Relaxed structures: PtS2 on Mo0.5W0.5Se2

In the stack, the two sheets are strained by up to about 3% to share a cell.

The stack (Mo8Pt13S26Se32W8), relaxed in r2SCAN+rVV10:
87
Lattice="12.9734 0 0 6.4867 11.2359 0 0 0 23.2458" pbc="T T F"
Se 3.243 1.873 6.979
Se 6.487 1.872 6.98
Se 9.729 1.872 6.979
Se 12.973 1.873 6.977
Se 4.865 4.682 6.977
Se 8.109 4.682 6.977
Se 11.352 4.683 6.977
Se 14.595 4.683 6.977
Se 6.487 7.489 6.977
Se 9.731 7.49 6.978
Se 12.974 7.489 6.981
Se 16.216 7.489 6.978
Se 8.109 10.301 6.973
Se 11.352 10.301 6.976
Se 14.594 10.3 6.977
Se 17.837 10.3 6.974
W 4.865 2.814 8.666
W 8.108 2.814 8.666
W 11.349 2.815 8.664
W 14.593 2.815 8.663
Mo 3.244 5.611 8.665
Mo 6.488 5.612 8.663
Mo 9.731 5.614 8.665
Mo 12.973 5.613 8.666
W 4.866 8.43 8.659
W 8.11 8.434 8.658
W 11.354 8.434 8.664
W 14.596 8.431 8.665
Mo 6.485 11.231 8.657
Mo 9.73 11.233 8.661
Mo 12.974 11.231 8.666
Mo 16.216 11.229 8.662
Se 3.238 1.874 10.349
Se 12.967 1.87 10.345
Se 6.493 7.491 10.342
Se 9.732 7.496 10.348
Se 16.221 7.487 10.349
Se 8.106 10.304 10.34
Se 17.839 10.295 10.342
Se 6.486 1.872 10.354
Se 9.729 1.867 10.351
Se 4.868 4.683 10.355
Se 8.111 4.684 10.355
Se 11.351 4.682 10.356
Se 14.592 4.681 10.357
Se 12.974 7.49 10.355
Se 11.35 10.304 10.353
Se 14.597 10.296 10.354
S 7.792 0.461 13.789
S 4.308 1.322 13.791
S 13.79 2.189 13.794
S 10.291 3.053 13.79
S 6.794 3.914 13.788
S 3.303 4.78 13.789
S 12.786 5.644 13.787
S 9.29 6.503 13.792
S 5.794 7.371 13.797
S 15.274 8.242 13.79
S 11.787 9.096 13.79
S 8.295 9.961 13.801
S 17.773 10.834 13.799
Pt 0.31 0.171 15.001
Pt 9.789 1.036 15
Pt 6.298 1.899 15.001
Pt 2.806 2.763 14.999
Pt 12.286 3.628 14.997
Pt 8.792 4.492 14.999
Pt 5.299 5.355 14.999
Pt 14.78 6.22 14.997
Pt 11.288 7.084 14.999
Pt 7.794 7.947 15.001
Pt 17.274 8.813 15
Pt 13.782 9.677 14.999
Pt 10.291 10.541 15
S 2.307 0.747 16.209
S 11.786 1.611 16.208
S 8.293 2.475 16.209
S 4.802 3.34 16.209
S 14.282 4.204 16.209
S 10.788 5.067 16.208
S 7.295 5.93 16.21
S 16.775 6.796 16.208
S 13.283 7.661 16.207
S 9.791 8.524 16.208
S 6.297 9.389 16.208
S 15.777 10.255 16.209
S 12.286 11.119 16.209
